Relaxed crystal structures

CePd2In (P63/mmc), relaxed in r2SCAN:
{"group": "P6_3/mmc", "cell": {"a": 4.64, "c": 9.227}, "sites": [["Ce", "2c", "1/3", "2/3", 0.25], ["Pd", "4f", "1/3", "2/3", 0.58], ["In", "2a", 0, 0, 0]]}
